Relaxed structures from a DFT study of gaseous TiCl(OMe)2; name: chlorodimethoxotitanium

They can include metastable forms and fragments. An ion may have rearranged or come apart. Learned potentials proposed many of the starting structures.

The neutral form of TiCl(OMe)2 (2 C, 1 Cl, 6 H, 2 O and 1 Ti atoms, doublet), relaxed in ωB97X-D3(BJ):
12
pbc="F F F"
Ti -0.646 -0.915 0.352
Cl -1.883 -2.668 1.03
C 0.534 -0.742 -2.59
O -0.013 -0.871 -1.308
H 1.237 -1.56 -2.779
H -0.261 -0.781 -3.341
H 1.065 0.211 -2.683
C 0.006 1.509 2.295
O -0.31 0.414 1.482
H 0.69 1.197 3.091
H -0.904 1.91 2.75
H 0.485 2.296 1.703

The cation of TiCl(OMe)2 (2 C, 1 Cl, 6 H, 2 O and 1 Ti atoms, charge +1, singlet), relaxed in ωB97X-D3(BJ):
12
pbc="F F F"
Ti -0.381 -1.204 0.61
Cl -2.361 -2.002 0.869
C 0.448 -0.786 -2.369
O 0.13 -1.12 -1.011
H 0.839 0.231 -2.397
H 1.198 -1.497 -2.716
H -0.463 -0.873 -2.96
C 0.129 1.529 2.02
O -0.07 0.2 1.521
H 0.779 1.459 2.892
H -0.843 1.932 2.301
H 0.593 2.132 1.24

The anion of TiCl(OMe)2 (2 C, 1 Cl, 6 H, 2 O and 1 Ti atoms, charge -1, triplet), relaxed in ωB97X-D3(BJ):
12
pbc="F F F"
Ti -0.881 -0.493 0.228
Cl -2.904 -1.702 0.763
C 0.353 -0.907 -2.742
O -0.27 -0.79 -1.525
H 0.377 0.052 -3.289
H 1.399 -1.246 -2.641
H -0.16 -1.636 -3.393
C 0.432 1.361 2.537
O -0.236 0.547 1.657
H 1.483 1.051 2.673
H -0.038 1.352 3.535
H 0.448 2.412 2.198
